Relaxed structures from a DFT study of interstitial Ti at the 30° Shockley partial in Si (Fd-3m)

They can include metastable forms and reference structures, such as a clean host or a free molecule. Learned potentials proposed many of the starting structures, and made any amorphous part.

The defect in the dipole's cell (Si576Ti, charge +1, net moment 3 μB), relaxed in r2SCAN:
577
Lattice="20.5541 -18.8822 0.9265 19.5229 18.8822 -0.7957 0 0 15.3992" pbc="T T T"
Si 11.996 9.025 -0.32
Si 27.568 9.827 -0.264
Si 16.501 5.887 -0.152
Si 25.381 6.676 -0.173
Si 25.363 9.024 -0.183
Si 14.235 9.807 -0.204
Si 14.264 12.175 -0.186
Si 16.551 3.531 -0.085
Si 23.224 3.533 -0.069
Si 23.172 5.885 -0.123
Si 18.726 6.667 -0.123
Si 18.709 9.023 -0.139
Si 20.932 9.806 -0.134
Si 20.941 12.163 -0.107
Si 23.16 12.95 -0.132
Si 16.505 12.951 -0.118
Si 23.194 15.306 -0.067
Si 21.017 2.741 -0.045
Si 16.562 15.31 -0.045
Si 18.804 16.106 -0.02
Si 12.38 -0.411 0.14
Si 18.914 -0.398 0.084
Si 14.552 0.389 0.068
Si 21.118 0.388 0.066
Si 12.423 -2.778 0.265
Si 25.752 -2.75 0.256
Ti 30.383 -1.068 0.27
Si 28.066 -6.676 0.399
Si 10.289 -6.034 0.435
Si 10.284 -3.725 0.436
Si 30.322 -5.925 0.503
Si 30.342 -3.563 0.465
Si 8.049 -6.724 0.555
Si 5.878 -2.773 0.67
Si 32.624 -2.755 0.8
Si 5.951 -0.392 0.847
Si 3.787 0.409 0.939
Si 39.552 -0.409 1.066
Si 37.362 0.4 1.115
Si 32.799 -0.362 1.238
Si 4.064 2.763 1.161
Si 6.332 3.528 1.242
Si 6.376 5.893 1.318
Si 33.121 3.623 1.427
Si 33.138 5.96 1.477
Si 8.626 6.644 1.517
Si 28.701 6.721 1.611
Si 28.689 9.06 1.632
Si 10.879 9.828 1.58
Si 9.186 -0.624 1.716
Si 10.95 2.693 1.679
Si 30.906 2.919 1.661
Si 13.137 5.877 1.679
Si 26.506 5.901 1.738
Si 15.36 9.028 1.734
Si 13.174 3.514 1.761
Si 26.543 3.546 1.788
Si 19.843 5.881 1.811
Si 15.368 6.666 1.757
Si 22.06 6.665 1.802
Si 22.039 9.018 1.788
Si 17.591 9.808 1.782
Si 24.254 9.801 1.751
Si 24.255 12.15 1.775
Si 17.61 12.167 1.81
Si 19.839 12.953 1.827
Si 24.476 0.395 1.95
Si 17.68 2.743 1.863
Si 24.347 2.748 1.855
Si 19.896 3.527 1.87
Si 19.889 15.31 1.898
Si 22.114 16.107 1.881
Si 15.597 -0.4 2.042
Si 22.271 -0.401 1.982
Si 28.762 -0.305 2.04
Si 11.246 0.367 2.037
Si 17.802 0.391 2.005
Si 17.966 -16.114 2.092
Si 20.192 -15.318 2.076
Si 20.241 -12.96 2.149
Si 20.176 -3.536 2.114
Si 15.726 -2.754 2.128
Si 22.394 -2.753 2.121
Si 15.827 -12.151 2.202
Si 22.471 -12.177 2.166
Si 15.824 -9.803 2.228
Si 22.488 -9.816 2.196
Si 18.04 -9.024 2.191
Si 24.722 -9.037 2.243
Si 18.016 -6.671 2.179
Si 24.712 -6.672 2.222
Si 13.571 -5.904 2.242
Si 20.233 -5.89 2.169
Si 13.527 -3.552 2.192
Si 26.913 -3.512 2.212
Si 11.389 -9.063 2.348
Si 26.947 -5.881 2.303
Si 9.17 -2.884 2.327
Si 29.152 -2.697 2.32
Si 30.872 0.692 2.331
Si 29.2 -9.855 2.402
Si 11.376 -6.725 2.37
Si 31.463 -6.673 2.479
Si 6.943 -5.955 2.499
Si 6.961 -3.617 2.545
Si 33.704 -5.896 2.651
Si 33.755 -3.524 2.744
Si 7.256 0.365 2.696
Si 36.022 -2.77 2.814
Si 2.717 -0.407 2.857
Si 0.526 0.4 2.908
Si 36.261 -0.411 3.019
Si 34.086 0.398 3.125
Si 7.477 2.705 3.15
Si 34.193 2.776 3.305
Si 32.03 6.722 3.424
Si 9.748 3.431 3.535
Si 9.753 5.823 3.476
Si 11.996 9.024 3.534
Si 29.787 3.735 3.559
Si 29.787 6.041 3.551
Si 11.989 6.644 3.578
Si 14.232 9.816 3.645
Si 27.582 9.812 3.586
Si 14.318 2.735 3.728
Si 27.646 2.794 3.724
Si 16.495 5.883 3.699
Si 23.182 5.884 3.724
Si 18.721 6.665 3.727
Si 25.393 6.676 3.673
Si 18.708 9.022 3.709
Si 25.369 9.026 3.664
Si 20.931 9.807 3.715
Si 14.256 12.188 3.668
Si 20.947 12.165 3.741
Si 16.498 12.955 3.736
Si 23.169 12.952 3.715
Si 21.026 2.742 3.803
Si 16.544 3.525 3.767
Si 23.233 3.53 3.78
Si 16.553 15.314 3.816
Si 23.216 15.309 3.778
Si 18.791 16.107 3.837
Si 18.956 -0.396 3.921
Si 25.494 -0.404 3.933
Si 14.44 0.385 3.949
Si 21.16 0.39 3.904
Si 27.649 0.432 3.936
Si 21.276 -16.115 3.993
Si 16.883 -15.314 4.041
Si 23.518 -15.321 4.019
Si 19.056 -2.75 4.028
Si 12.227 -0.429 4.046
Si 16.916 -12.956 4.109
Si 23.575 -12.962 4.094
Si 19.137 -12.172 4.083
Si 19.145 -9.815 4.113
Si 21.369 -9.034 4.117
Si 21.349 -6.677 4.103
Si 16.904 -5.891 4.105
Si 23.576 -5.899 4.132
Si 16.848 -3.539 4.052
Si 23.527 -3.544 4.065
Si 12.416 -2.774 4.122
Si 25.75 -2.748 4.108
Si 25.818 -12.188 4.159
Si 12.51 -9.829 4.244
Si 25.843 -9.821 4.182
Si 14.715 -9.026 4.163
Si 14.693 -6.678 4.155
Si 28.084 -9.042 4.298
Si 28.093 -6.661 4.253
Si 10.246 -5.914 4.292
Si 10.225 -3.553 4.299
Si 30.36 -3.457 4.297
Si 8.047 -6.724 4.407
Si 30.332 -5.846 4.354
Si 5.919 -2.792 4.512
Si 6.132 -0.43 4.634
Si 32.635 -2.731 4.663
Si 3.924 0.392 4.742
Si 30.918 0.61 4.764
Si 39.481 -0.406 4.946
Si 32.974 -0.402 5.032
Si 37.283 0.4 5.008
Si 4.083 2.755 5
Si 6.346 3.519 5.075
Si 6.385 5.887 5.158
Si 33.132 3.617 5.256
Si 33.14 5.955 5.325
Si 30.93 2.873 5.384
Si 8.631 6.644 5.362
Si 10.876 9.838 5.429
Si 10.923 2.679 5.544
Si 13.128 5.866 5.533
Si 28.695 6.729 5.514
Si 28.688 9.065 5.508
Si 13.159 3.499 5.615
Si 26.498 5.908 5.6
Si 15.361 6.661 5.606
Si 22.062 6.664 5.648
Si 15.357 9.025 5.58
Si 22.039 9.017 5.635
Si 17.591 9.804 5.63
Si 24.253 9.798 5.599
Si 24.251 12.147 5.628
Si 28.979 -0.367 5.739
Si 17.685 2.744 5.709
Si 24.339 2.748 5.717
Si 19.9 3.527 5.717
Si 26.533 3.557 5.652
Si 19.846 5.881 5.658
Si 17.613 12.164 5.656
Si 19.843 12.952 5.673
Si 19.897 15.309 5.741
Si 22.124 16.108 5.721
Si 15.633 -0.401 5.847
Si 17.829 0.392 5.827
Si 20.182 -15.318 5.932
Si 22.237 -0.403 5.865
Si 24.428 0.394 5.855
Si 17.952 -16.115 5.952
Si 20.235 -12.961 6.001
Si 15.828 -12.153 6.049
Si 22.465 -12.175 6.019
Si 22.486 -9.815 6.046
Si 18.039 -9.025 6.043
Si 18.014 -6.672 6.032
Si 20.231 -5.892 6.022
Si 13.534 -3.555 6.04
Si 20.176 -3.538 5.965
Si 15.731 -2.754 5.969
Si 22.393 -2.755 5.972
Si 11.09 0.348 5.987
Si 15.823 -9.804 6.079
Si 24.72 -9.037 6.094
Si 24.713 -6.674 6.071
Si 13.577 -5.907 6.084
Si 26.948 -5.885 6.148
Si 26.916 -3.518 6.067
Si 29.151 -2.701 6.139
Si 29.202 -9.855 6.25
Si 11.389 -9.065 6.174
Si 11.38 -6.728 6.172
Si 31.45 -6.662 6.319
Si 9.144 -2.873 6.305
Si 6.937 -5.958 6.354
Si 6.944 -3.621 6.423
Si 33.694 -5.901 6.515
Si 33.74 -3.534 6.602
Si 7.091 0.394 6.648
Si 36 -2.765 6.674
Si 2.773 -0.404 6.65
Si 0.579 0.399 6.713
Si 36.155 -0.401 6.927
Si 9.142 -0.621 6.96
Si 33.951 0.425 7.038
Si 7.448 2.723 7.019
Si 34.16 2.786 7.165
Si 9.746 5.828 7.329
Si 32.031 6.72 7.273
Si 9.732 3.44 7.391
Si 29.848 3.549 7.39
Si 29.832 5.911 7.391
Si 11.985 6.646 7.427
Si 11.995 9.025 7.379
Si 27.567 9.829 7.437
Si 16.501 5.887 7.546
Si 25.38 6.677 7.528
Si 25.362 9.025 7.516
Si 14.234 9.807 7.494
Si 14.263 12.174 7.513
Si 14.332 2.735 7.574
Si 27.659 2.769 7.565
Si 16.551 3.531 7.614
Si 23.223 3.533 7.634
Si 23.172 5.885 7.577
Si 18.726 6.667 7.576
Si 18.709 9.023 7.559
Si 20.932 9.806 7.564
Si 20.941 12.163 7.592
Si 23.16 12.95 7.566
Si 16.504 12.951 7.58
Si 23.195 15.306 7.632
Si 25.629 -0.399 7.746
Si 27.837 0.422 7.667
Si 21.017 2.741 7.656
Si 16.564 15.31 7.654
Si 18.805 16.106 7.68
Si 21.288 -16.116 7.836
Si 12.38 -0.411 7.84
Si 18.913 -0.398 7.786
Si 14.553 0.388 7.768
Si 21.117 0.388 7.771
Si 16.863 -15.315 7.897
Si 23.529 -15.324 7.859
Si 23.58 -12.965 7.937
Si 19.132 -12.173 7.935
Si 16.84 -3.537 7.903
Si 23.53 -3.538 7.915
Si 19.048 -2.751 7.878
Si 16.91 -12.957 7.962
Si 25.823 -12.195 8.003
Si 19.145 -9.816 7.963
Si 25.844 -9.827 8.029
Si 14.708 -9.032 8.014
Si 21.37 -9.033 7.968
Si 14.683 -6.682 8.008
Si 21.354 -6.676 7.952
Si 16.893 -5.891 7.956
Si 23.58 -5.896 7.98
Si 12.423 -2.778 7.965
Si 25.756 -2.749 7.955
Si 12.494 -9.816 8.095
Si 28.083 -9.045 8.147
Si 28.088 -6.664 8.101
Si 10.289 -6.034 8.135
Si 10.284 -3.725 8.135
Si 30.332 -3.45 8.143
Si 30.324 -5.842 8.203
Si 8.049 -6.723 8.256
Si 5.878 -2.773 8.369
Si 32.602 -2.72 8.522
Si 5.95 -0.392 8.544
Si 3.785 0.41 8.635
Si 39.554 -0.408 8.761
Si 37.365 0.399 8.81
Si 4.064 2.763 8.86
Si 6.332 3.528 8.941
Si 32.826 -0.38 8.972
Si 6.376 5.893 9.017
Si 33.118 3.611 9.132
Si 33.135 5.95 9.179
Si 8.626 6.644 9.216
Si 28.701 6.721 9.312
Si 28.689 9.059 9.332
Si 10.877 9.834 9.275
Si 9.185 -0.624 9.415
Si 10.95 2.693 9.378
Si 30.911 2.876 9.358
Si 13.138 5.876 9.377
Si 26.505 5.904 9.44
Si 15.361 9.025 9.431
Si 13.174 3.513 9.46
Si 26.544 3.551 9.49
Si 19.842 5.881 9.511
Si 15.369 6.664 9.455
Si 22.059 6.665 9.502
Si 22.038 9.018 9.487
Si 17.592 9.807 9.481
Si 24.253 9.803 9.45
Si 17.611 12.166 9.507
Si 24.254 12.151 9.474
Si 19.84 12.952 9.526
Si 17.679 2.744 9.563
Si 24.349 2.747 9.558
Si 19.896 3.527 9.57
Si 19.891 15.309 9.597
Si 22.115 16.107 9.581
Si 15.597 -0.4 9.742
Si 22.275 -0.401 9.686
Si 28.837 -0.383 9.667
Si 11.246 0.367 9.736
Si 17.802 0.392 9.707
Si 24.481 0.394 9.653
Si 17.966 -16.115 9.792
Si 20.191 -15.319 9.775
Si 20.24 -12.962 9.848
Si 20.175 -3.536 9.812
Si 15.726 -2.754 9.827
Si 22.391 -2.754 9.817
Si 15.824 -12.155 9.903
Si 22.47 -12.179 9.865
Si 15.823 -9.806 9.928
Si 22.485 -9.82 9.895
Si 18.039 -9.025 9.891
Si 24.718 -9.043 9.942
Si 18.015 -6.673 9.878
Si 24.706 -6.681 9.921
Si 13.572 -5.904 9.941
Si 20.232 -5.89 9.868
Si 13.528 -3.552 9.891
Si 26.901 -3.532 9.919
Si 11.389 -9.062 10.048
Si 26.938 -5.895 9.997
Si 9.17 -2.883 10.027
Si 29.125 -2.713 9.998
Si 30.9 0.61 9.952
Si 29.201 -9.856 10.099
Si 11.376 -6.724 10.07
Si 31.454 -6.666 10.157
Si 6.943 -5.954 10.199
Si 6.961 -3.616 10.245
Si 33.703 -5.911 10.354
Si 33.75 -3.547 10.427
Si 7.254 0.365 10.394
Si 36.017 -2.775 10.511
Si 2.719 -0.407 10.555
Si 0.53 0.399 10.605
Si 36.296 -0.421 10.727
Si 34.134 0.385 10.815
Si 7.477 2.705 10.849
Si 34.204 2.765 11.005
Si 32.031 6.721 11.124
Si 9.747 3.43 11.235
Si 29.797 3.722 11.248
Si 9.753 5.822 11.175
Si 29.792 6.031 11.246
Si 11.996 9.022 11.226
Si 11.989 6.642 11.275
Si 14.235 9.805 11.343
Si 27.582 9.814 11.285
Si 14.318 2.735 11.427
Si 27.655 2.792 11.42
Si 16.495 5.883 11.399
Si 23.182 5.884 11.424
Si 18.721 6.665 11.427
Si 25.391 6.68 11.372
Si 18.708 9.022 11.409
Si 25.368 9.029 11.364
Si 20.931 9.808 11.414
Si 14.26 12.171 11.362
Si 20.947 12.165 11.44
Si 16.5 12.95 11.435
Si 23.168 12.952 11.415
Si 27.697 0.428 11.548
Si 21.026 2.742 11.504
Si 16.543 3.525 11.467
Si 23.233 3.53 11.48
Si 16.554 15.309 11.509
Si 23.216 15.309 11.478
Si 18.792 16.105 11.535
Si 18.957 -0.396 11.622
Si 25.531 -0.399 11.63
Si 14.439 0.386 11.649
Si 21.162 0.39 11.606
Si 21.277 -16.116 11.692
Si 16.887 -15.313 11.741
Si 23.519 -15.322 11.719
Si 19.057 -2.749 11.727
Si 12.226 -0.429 11.746
Si 16.919 -12.956 11.808
Si 23.575 -12.963 11.793
Si 19.138 -12.171 11.782
Si 19.145 -9.815 11.812
Si 21.369 -9.034 11.816
Si 21.348 -6.678 11.802
Si 16.904 -5.891 11.804
Si 23.573 -5.9 11.829
Si 16.849 -3.539 11.752
Si 23.516 -3.543 11.763
Si 12.416 -2.774 11.822
Si 25.735 -2.749 11.8
Si 25.818 -12.19 11.859
Si 12.511 -9.83 11.944
Si 25.842 -9.823 11.88
Si 14.715 -9.026 11.863
Si 14.694 -6.678 11.855
Si 28.091 -6.666 11.946
Si 28.083 -9.045 11.996
Si 10.245 -5.913 11.991
Si 30.33 -5.85 12.041
Si 10.225 -3.552 11.998
Si 30.354 -3.461 11.975
Si 8.046 -6.723 12.106
Si 5.919 -2.791 12.212
Si 32.634 -2.739 12.348
Si 6.131 -0.43 12.334
Si 3.923 0.391 12.442
Si 30.963 0.613 12.416
Si 39.499 -0.409 12.649
Si 33.008 -0.413 12.716
Si 37.308 0.397 12.708
Si 4.083 2.755 12.7
Si 6.346 3.518 12.775
Si 6.384 5.886 12.858
Si 33.137 3.612 12.951
Si 33.142 5.951 13.023
Si 30.935 2.866 13.079
Si 8.631 6.641 13.061
Si 10.877 9.827 13.124
Si 10.922 2.679 13.244
Si 13.128 5.866 13.232
Si 28.697 6.728 13.207
Si 28.689 9.064 13.205
Si 13.159 3.499 13.315
Si 26.536 3.561 13.34
Si 26.499 5.911 13.296
Si 15.362 6.659 13.308
Si 22.061 6.665 13.347
Si 15.358 9.022 13.282
Si 22.038 9.017 13.335
Si 17.591 9.803 13.331
Si 24.253 9.799 13.3
Si 24.251 12.147 13.328
Si 29.002 -0.375 13.393
Si 17.684 2.745 13.409
Si 24.344 2.749 13.415
Si 19.899 3.528 13.416
Si 19.845 5.882 13.358
Si 17.614 12.162 13.355
Si 19.843 12.951 13.373
Si 19.896 15.308 13.44
Si 22.124 16.108 13.422
Si 15.632 -0.401 13.546
Si 17.828 0.393 13.526
Si 24.448 0.395 13.546
Si 20.185 -15.318 13.632
Si 22.25 -0.402 13.563
Si 17.957 -16.116 13.65
Si 20.236 -12.961 13.701
Si 15.829 -12.153 13.747
Si 22.466 -12.175 13.718
Si 22.485 -9.816 13.745
Si 18.04 -9.025 13.742
Si 18.014 -6.672 13.732
Si 20.231 -5.891 13.721
Si 13.534 -3.555 13.74
Si 20.174 -3.537 13.666
Si 15.731 -2.754 13.669
Si 22.39 -2.754 13.672
Si 11.089 0.348 13.686
Si 15.824 -9.804 13.778
Si 24.719 -9.038 13.793
Si 24.708 -6.676 13.769
Si 13.577 -5.907 13.784
Si 26.942 -5.889 13.839
Si 26.885 -3.522 13.76
Si 29.119 -2.727 13.801
Si 29.201 -9.858 13.947
Si 11.389 -9.064 13.872
Si 11.38 -6.728 13.871
Si 31.459 -6.674 13.996
Si 9.144 -2.873 14.005
Si 6.937 -5.958 14.054
Si 6.944 -3.621 14.124
Si 33.703 -5.916 14.207
Si 33.744 -3.552 14.275
Si 7.091 0.394 14.349
Si 36.002 -2.771 14.368
Si 2.777 -0.405 14.354
Si 0.583 0.398 14.418
Si 36.177 -0.409 14.622
Si 9.141 -0.621 14.66
Si 33.976 0.419 14.717
Si 7.448 2.723 14.719
Si 34.163 2.785 14.862
Si 9.746 5.828 15.029
Si 32.033 6.723 14.969
Si 9.732 3.44 15.091
Si 29.853 3.557 15.079
Si 29.833 5.917 15.086
Si 11.985 6.645 15.127
Si 14.332 2.735 15.273
Si 27.664 2.785 15.252
Si 25.636 -0.404 15.446
Si 27.838 0.443 15.354
Si 21.289 -16.116 15.536
Si 16.866 -15.316 15.594
Si 23.53 -15.325 15.559
Si 23.579 -12.966 15.637
Si 19.133 -12.173 15.634
Si 16.84 -3.537 15.604
Si 23.525 -3.538 15.615
Si 19.048 -2.751 15.579
Si 16.91 -12.957 15.66
Si 25.822 -12.198 15.703
Si 19.146 -9.815 15.663
Si 25.84 -9.83 15.728
Si 14.709 -9.03 15.713
Si 21.371 -9.032 15.668
Si 14.683 -6.681 15.707
Si 21.354 -6.675 15.652
Si 16.894 -5.89 15.656
Si 23.581 -5.895 15.68
Si 12.495 -9.814 15.793
Si 28.079 -9.055 15.846
